Relaxed structures from a DFT study of interstitial O in amorphous InGaZnO4 (cooled at 270 K/ps)

They can include metastable forms and reference structures, such as a clean host or a free molecule. Learned potentials proposed many of the starting structures, and made any amorphous part.

A periodic cell (Ga24In24O97Zn24, charge -2), relaxed in r2SCAN:
169
Lattice="13.0612 0 0 0 13.0612 0 0 0 13.0612" pbc="T T T"
In 4.142 9.014 0.041
In 2.257 12.184 0.103
O 2.192 4.26 0.187
O 9.61 6.031 0.237
Ga 1.303 2.562 0.259
O 10.704 13.055 0.367
Ga 6.574 3.946 0.492
In 7.677 7.045 0.456
O 10.821 10.11 0.463
O 12.576 1.884 0.585
Ga 11.821 11.604 0.629
O 8.635 8.885 0.828
O 3.66 10.897 0.877
In 11.498 6.118 1.089
O 5.977 8.428 1.067
O 7.764 12.093 1.237
O 5.171 4.021 1.682
In 7.022 10.161 1.733
O 7.906 3.744 1.767
O 11.934 7.964 1.8
Ga 11.546 0.994 1.926
O 3.557 8.19 2.028
O 1.875 12.83 2.012
In 5.627 12.974 1.975
O 1.717 2.747 2.15
In 3.191 4.436 2.158
O 11.418 4.437 2.228
In 10.153 9.155 2.251
O 12.076 12.23 2.41
Zn 9.661 3.581 2.508
O 7.02 6.508 2.487
O 9.84 1.541 2.576
Ga 5.277 7.481 2.595
Zn 8.59 0.001 2.652
O 4.303 1.369 2.667
O 1.25 10.062 2.72
Ga 2.518 1.251 2.828
O 1.465 5.46 2.792
O 5.483 11.087 2.845
In 3.51 10.205 2.931
Zn 6.65 4.669 2.972
Ga 13.024 8.819 3.011
In 0.122 3.839 3.157
O 8.419 10.044 3.313
O 4.304 6.071 3.412
O 6.913 0.665 3.497
O 12.321 1.836 3.491
In 0.87 11.939 3.575
In 2.434 7.107 3.825
O 9.666 7.686 3.803
Zn 7.83 7.818 3.841
O 11.558 9.72 3.847
O 6.079 8.472 3.974
Zn 4.876 2.489 4.178
O 0.534 7.727 4.319
O 3.325 3.674 4.375
O 9.421 12.515 4.396
O 1.717 0.885 4.452
Zn 11.083 11.555 4.457
O 9.677 3.628 4.634
O 2.807 11.443 4.639
O 6.207 3.973 4.702
O 3.561 8.808 4.668
In 9.812 1.485 4.765
Ga 10.494 8.647 5.143
Ga 0 1.474 5.234
In 8.098 10.84 5.229
O 12.668 12.487 5.2
Ga 6.564 0.585 5.309
O 0.099 3.595 5.274
In 4.617 5.293 5.394
O 4.816 1.113 5.583
Zn 7.951 3.722 5.59
Ga 5.452 8.673 5.714
O 2.5 5.979 5.765
O 7.978 1.696 5.932
Zn 11.241 3.84 5.91
O 10.004 10.275 5.883
Ga 2.918 10.089 5.994
In 2.991 0.153 6.068
In 2.083 3.806 6.115
Zn 13.029 8.074 6.134
O 11.344 1.737 6.197
O 11.238 7.394 6.16
O 6.815 12.085 6.233
O 7.329 9.085 6.271
O 5.38 6.953 6.426
O 1.818 8.809 6.713
O 4.649 10.061 6.705
O 1.537 1.694 6.776
Zn 0.01 11.657 6.921
O 4.134 4.131 7.135
O 1.943 11.549 7.093
Ga 2.196 7.045 7.227
O 7.753 4.492 7.335
O 12.336 9.838 7.27
O 10.735 4.716 7.54
Zn 5.576 11.461 7.662
Zn 5.982 3.948 7.848
Zn 10.615 10.739 7.767
Zn 7.949 1.42 7.924
Zn 10.89 6.721 7.89
O 0.46 7.046 7.894
Ga 7.98 8.734 7.979
O 4.031 12.855 8.046
O 1.426 4.155 8.154
O 11.796 12.365 8.206
In 10.979 1.251 8.32
O 6.21 2.087 8.293
O 9.072 7.298 8.347
O 9.146 0.033 8.44
Zn 5.385 6.882 8.372
Ga 9.153 4.402 8.524
Ga 1.242 2.163 8.585
O 3.397 6.796 8.591
O 8.985 10.156 8.598
Zn 12.56 4.583 8.711
In 0.608 9.116 8.66
Ga 4.672 1.349 8.823
O 12.508 2.614 8.763
O 9.338 2.59 8.941
O 6.446 8.367 9.046
In 3.279 4.659 9.141
In 2.427 11.649 9.173
O 3.18 2.458 9.344
O 2.585 9.502 9.323
O 5.428 5.104 9.399
O 6.252 11.555 9.47
O 1.357 0.531 9.561
O 11.575 5.979 9.659
In 8.296 11.755 9.762
O 0.484 10.958 10.041
Zn 12.662 12.667 10.028
O 8.624 5.12 10.217
Zn 9.006 7.134 10.254
In 2.818 7.736 10.485
O 4.989 0.904 10.598
O 0.193 8.384 10.634
O 11.378 0.891 10.689
O 2.159 5.702 10.681
Zn 9.389 1.766 10.754
Zn 6.671 4.848 10.8
Zn 2.828 1.144 10.881
Ga 6.214 8.649 10.876
Ga 12.007 7.111 11.011
O 3.092 12.014 11.153
O 8.035 0.496 11.3
O 10.458 8.055 11.3
In 5.16 11.874 11.276
O 4.691 7.721 11.402
O 7.845 8.064 11.522
O 9.035 10.958 11.532
O 0.402 3.233 11.623
Ga 0.821 9.908 11.566
Ga 6.395 1.299 11.769
Ga 11.901 2.212 11.909
O 10.252 3.022 11.949
O 6.683 3.052 11.941
Zn 9.534 4.734 11.938
Ga 1.101 4.965 11.957
O 5.786 10.088 11.978
O 2.248 8.937 12.173
Ga 9.522 9.35 12.242
O 12.695 6.046 12.405
O 6.715 5.512 12.592
O 2.31 1.182 12.681
O 0.355 11.253 12.785
Zn 8.968 12.452 12.789
O 5.59 0.154 12.968

A periodic cell (Ga24In24O97Zn24, charge -2), relaxed in HSE06:
169
Lattice="13.0612 0 0 0 13.0612 0 0 0 13.0612" pbc="T T T"
In 4.128 9.009 0.037
In 2.243 12.189 0.097
O 2.176 4.271 0.194
Ga 1.296 2.57 0.256
O 9.602 6.023 0.252
O 10.711 13.039 0.378
Ga 6.569 3.946 0.501
In 7.67 7.052 0.46
O 10.816 10.106 0.485
O 12.571 1.893 0.585
Ga 11.827 11.593 0.637
O 8.634 8.879 0.839
O 3.599 10.867 0.861
In 11.49 6.119 1.077
O 5.976 8.449 1.071
O 7.769 12.077 1.248
O 5.153 4.049 1.669
O 7.892 3.744 1.781
O 11.919 7.948 1.819
In 7.02 10.162 1.76
Ga 11.554 0.991 1.925
O 3.557 8.189 2.018
O 1.891 12.833 2.008
In 5.626 12.982 1.977
O 1.724 2.752 2.145
In 3.185 4.443 2.157
O 11.429 4.454 2.231
In 10.144 9.14 2.26
O 12.094 12.235 2.407
Zn 9.662 3.579 2.517
O 7.005 6.52 2.482
O 9.854 1.535 2.59
Ga 5.27 7.501 2.599
O 4.309 1.376 2.667
O 1.233 10.067 2.732
Zn 8.595 13.056 2.659
Ga 2.523 1.256 2.82
O 1.478 5.455 2.807
O 5.449 11.093 2.796
In 3.488 10.201 2.913
Zn 6.622 4.681 2.966
Ga 13.016 8.818 3.012
In 0.127 3.844 3.15
O 8.418 10.047 3.324
O 4.303 6.086 3.419
O 6.911 0.642 3.496
O 12.343 1.844 3.475
In 0.884 11.948 3.566
In 2.436 7.107 3.832
O 9.659 7.694 3.817
Zn 7.822 7.801 3.841
O 11.547 9.716 3.839
O 6.079 8.485 3.976
Zn 4.857 2.49 4.201
O 0.546 7.736 4.315
O 1.728 0.885 4.444
O 3.321 3.686 4.384
Zn 11.097 11.558 4.448
O 9.432 12.515 4.404
O 9.669 3.613 4.639
O 3.557 8.815 4.644
O 2.807 11.444 4.632
O 6.197 3.986 4.703
In 9.803 1.48 4.77
Ga 10.499 8.65 5.143
Ga 0.007 1.478 5.211
In 8.12 10.83 5.24
O 12.687 12.487 5.188
Ga 6.566 0.566 5.302
O 0.105 3.595 5.261
In 4.61 5.301 5.392
O 4.818 1.087 5.575
Zn 7.938 3.712 5.591
Ga 5.463 8.676 5.714
O 2.504 5.99 5.77
O 7.974 1.681 5.928
Zn 11.239 3.834 5.904
O 10.016 10.274 5.886
Ga 2.931 10.092 5.974
In 2.99 0.153 6.065
In 2.079 3.821 6.11
Zn 13.047 8.069 6.139
O 11.345 1.73 6.179
O 11.248 7.414 6.167
O 6.829 12.07 6.22
O 7.337 9.085 6.279
O 5.377 6.957 6.418
O 1.839 8.822 6.709
O 4.656 10.062 6.691
O 1.557 1.706 6.758
Zn 0.022 11.662 6.918
O 4.133 4.149 7.128
O 1.958 11.562 7.091
Ga 2.22 7.066 7.226
O 7.751 4.473 7.342
O 12.356 9.847 7.286
O 10.73 4.714 7.539
Zn 5.581 11.465 7.659
Zn 10.63 10.731 7.772
Zn 7.956 1.424 7.926
Zn 5.974 3.932 7.858
Zn 10.869 6.718 7.883
O 0.492 7.069 7.892
Ga 7.979 8.74 7.989
O 1.434 4.149 8.147
O 4.035 12.854 8.05
O 11.798 12.379 8.197
In 10.988 1.253 8.306
O 6.205 2.071 8.292
Zn 5.391 6.875 8.366
O 9.066 7.31 8.361
O 9.15 0.049 8.493
Ga 9.151 4.394 8.527
Ga 1.256 2.163 8.562
O 3.405 6.793 8.595
O 8.983 10.167 8.594
O 12.52 2.602 8.736
Zn 12.553 4.57 8.715
In 0.618 9.113 8.664
Ga 4.673 1.34 8.836
O 9.357 2.588 8.93
In 3.277 4.66 9.131
O 6.448 8.362 9.054
In 2.429 11.646 9.168
O 3.192 2.464 9.34
O 2.578 9.494 9.335
O 5.419 5.093 9.401
O 1.373 0.539 9.54
O 6.262 11.571 9.474
O 11.592 5.992 9.648
In 8.297 11.745 9.772
O 0.507 10.974 10.038
Zn 12.679 12.685 10.009
O 8.62 5.111 10.215
Zn 8.992 7.129 10.267
In 2.838 7.726 10.482
O 4.993 0.902 10.609
O 0.142 8.423 10.626
O 11.397 0.906 10.691
Zn 9.414 1.737 10.739
O 2.165 5.7 10.679
Zn 6.657 4.831 10.808
Zn 2.825 1.142 10.875
Ga 6.201 8.635 10.883
Ga 11.998 7.119 11.007
O 3.092 12.02 11.144
O 8.037 0.497 11.319
O 10.441 8.037 11.324
In 5.152 11.876 11.267
O 4.689 7.701 11.416
O 7.828 8.062 11.534
O 9.037 10.946 11.533
O 0.386 3.256 11.638
Ga 0.831 9.908 11.553
Ga 6.398 1.287 11.781
Ga 11.895 2.226 11.917
O 10.241 3.017 11.946
O 5.732 10.08 11.945
O 6.649 3.041 11.963
Zn 9.498 4.719 11.956
Ga 1.102 4.98 11.96
O 2.241 8.909 12.15
Ga 9.525 9.347 12.259
O 12.695 6.063 12.404
O 6.755 5.5 12.596
O 2.281 1.18 12.669
O 0.356 11.241 12.783
Zn 8.969 12.438 12.797
O 5.597 0.135 12.972
